Relaxed surfaces of LaAs3O9 (C2221)

Miller indices refer to the conventional cell with roughly a = 9.1 Å, b = 11.8 Å, c = 7.7 Å. A slab's termination, or an adsorbate's site, needn't be the most stable one. Unless it was free, the lattice is the bulk crystal's, which may come from another functional.

A (110) slab (12 As, 4 La and 36 O atoms), relaxed in r2SCAN:
52
Lattice="7.3963 0 0 0 7.6524 0 0 0 28.2284" pbc="T T F"
O 3.177 1.291 7.793
O 0.087 0.525 8.05
O 2.676 6.09 8.132
La 2.53 3.622 8.238
O 0.193 3.644 8.424
O 4.832 3.977 8.373
As 3.338 7.522 8.624
O 5.013 7.114 8.902
As 6.153 3.457 9.198
As 6.507 0.321 9.318
O 5.804 1.894 9.844
O 2.72 0.327 10.21
O 2.46 3.405 10.512
O 6.271 4.353 10.702
O 7.014 7.315 10.74
O 3.561 5.714 11.354
As 3.152 7.378 11.785
As 2.9 4.203 11.891
O 4.55 0.38 12.317
As 6.004 3.896 12.361
O 4.334 3.416 12.496
O 1.823 7.467 12.731
O 6.858 2.585 12.885
La 6.824 0.065 13.083
O 1.809 4.332 13.084
O 6.357 5.258 13.225
O 1.039 1.432 15.003
O 5.587 0.506 15.145
La 0.572 3.891 15.146
O 0.538 6.411 15.343
O 5.573 3.641 15.497
O 3.062 7.242 15.732
As 1.392 0.07 15.867
O 2.846 4.206 15.911
As 4.497 0.377 16.338
As 4.245 3.552 16.443
O 3.835 1.888 16.874
O 1.125 0.527 17.527
O 0.382 3.489 17.488
O 4.936 7.232 17.717
O 4.677 4.153 18.019
O 1.592 5.721 18.384
As 0.889 4.148 18.91
As 1.243 7.283 19.03
O 2.383 3.288 19.327
As 4.058 3.695 19.605
O 7.203 7.471 19.804
O 2.564 0.151 19.855
La 4.867 7.448 19.991
O 4.72 2.264 20.096
O 7.309 4.351 20.179
O 4.219 5.117 20.435

A (010) slab (12 As, 4 La and 36 O atoms), relaxed in r2SCAN:
52
Lattice="7.6524 0 0 0 9.0347 0 0 0 28.8343" pbc="T T F"
O 0.268 0.168 7.785
O 3.558 8.866 7.785
As 3.462 0.251 9.321
As 0.364 8.783 9.321
O 3.974 1.714 9.939
O 7.504 7.321 9.939
O 1.913 0 10.152
O 7.117 0.982 10.329
O 4.361 8.053 10.329
O 1.248 3.212 11.057
O 2.578 5.822 11.057
As 7.594 2.226 11.388
As 3.885 6.809 11.388
La 3.775 3.35 11.528
La 0.051 5.685 11.528
O 6.285 3.244 11.568
O 5.194 5.791 11.568
O 5.739 0 12.85
O 0.363 1.416 12.89
O 3.445 1.413 12.919
O 0.382 7.621 12.919
O 3.464 7.619 12.89
As 4.137 0.064 13.54
As 7.342 8.97 13.54
O 3.516 4.384 13.67
O 0.31 4.651 13.67
O 7.342 0.134 15.164
O 4.136 8.901 15.164
As 0.311 4.453 15.294
As 3.516 4.582 15.294
O 4.189 3.101 15.944
O 7.271 3.104 15.915
O 4.208 5.931 15.915
O 7.29 5.933 15.944
O 1.913 4.517 15.985
La 7.601 1.167 17.306
O 2.459 1.273 17.266
O 1.368 7.761 17.266
La 3.877 7.867 17.306
As 3.768 2.292 17.446
As 0.059 6.743 17.446
O 5.074 1.305 17.778
O 6.404 7.73 17.778
O 3.291 3.536 18.505
O 0.535 5.499 18.505
O 5.739 4.517 18.683
O 0.148 2.804 18.896
O 3.678 6.231 18.896
As 7.288 4.266 19.513
As 4.191 4.769 19.513
O 4.095 4.349 21.049
O 7.384 4.686 21.049

A (011) slab (24 As, 8 La and 72 O atoms), relaxed in r2SCAN with the first 52 atoms held:
104
Lattice="9.0347 0 0 0 13.9912 0 0 0 30.5587" pbc="T T F"
O 8.947 1.634 12.179
As 8.865 8.537 12.269
O 3.176 6.512 12.401
O 3.308 0.849 12.566
O 6.068 1.071 12.603
O 1.341 13.017 12.722
As 4.687 1.909 12.832
O 4.605 9.024 12.783
O 4.517 11.846 12.794
O 7.484 8.41 13.129
O 1.21 8.355 13.347
As 2.279 0 13.678
La 7.949 0 13.678
As 2.239 6.996 13.678
La 5.603 6.996 13.678
O 1.21 5.637 14.009
O 7.484 5.581 14.226
As 4.687 12.082 14.524
O 1.341 0.974 14.634
O 4.517 2.145 14.562
O 4.605 4.967 14.572
O 6.068 12.921 14.753
O 3.308 13.142 14.789
O 3.176 7.48 14.954
As 8.865 5.454 15.086
O 8.947 12.357 15.176
O 4.43 10.722 15.382
As 4.348 3.634 15.472
O 7.693 1.609 15.605
O 7.825 9.937 15.769
O 1.551 10.159 15.806
O 5.859 8.114 15.925
O 0.088 4.121 15.986
O 0 6.943 15.997
As 0.17 10.997 16.035
O 2.967 3.507 16.332
O 5.727 3.452 16.55
La 1.086 2.093 16.881
As 6.756 2.093 16.881
La 3.432 9.088 16.881
As 6.796 9.088 16.881
O 5.727 0.734 17.212
O 2.967 0.678 17.43
As 0.17 7.179 17.727
O 0.088 0.064 17.775
O 5.859 10.063 17.837
O 0 11.233 17.765
O 1.551 8.018 17.956
O 7.825 8.239 17.992
O 7.693 2.577 18.157
As 4.348 0.551 18.29
O 4.43 7.454 18.379
O 7.609 0.391 7.369
O 8.867 8.225 8.75
As 7.927 0.354 8.934
O 7.892 5.654 9.354
O 1.613 6.089 9.437
O 8.06 11.296 9.425
O 7.848 2.018 9.595
O 5.369 4.48 9.566
As 0.15 6.882 9.562
O 0.314 13.797 9.634
O 6.523 13.504 9.819
As 6.662 5.056 10.429
O 1.153 3.425 10.513
As 6.99 11.956 10.484
La 3.136 4.794 10.587
La 1.072 11.81 10.61
O 5.715 10.768 10.687
As 8.763 2.675 10.924
O 3.074 10.532 10.935
O 0.036 7.076 11.342
O 7.559 3.889 11.394
O 6.062 6.162 11.506
O 0.168 9.912 11.483
As 4.434 10.374 11.845
O 7.726 12.306 11.944
O 4.297 3.269 12.007
O 8.814 5.819 18.552
O 3.209 10.773 18.614
As 8.952 12.705 18.714
O 1.545 2.926 19.053
O 4.685 13.168 19.075
O 4.554 2.012 19.217
O 3.042 5.199 19.165
As 4.246 6.413 19.635
O 7.591 12.548 19.623
La 5.589 11.27 19.949
O 1.198 12.311 19.871
La 7.654 4.294 19.972
O 5.67 5.663 20.046
As 2.145 4.032 20.13
As 2.473 11.124 20.074
O 2.006 9.576 20.74
O 4.831 9.283 20.924
As 4.667 2.207 20.997
O 0.852 4.609 20.993
O 3.331 7.07 20.964
O 6.131 3 21.122
O 3.542 11.783 21.134
O 3.374 3.435 21.205
As 3.41 8.734 21.625
O 4.349 0.863 21.809
O 3.092 8.697 23.19
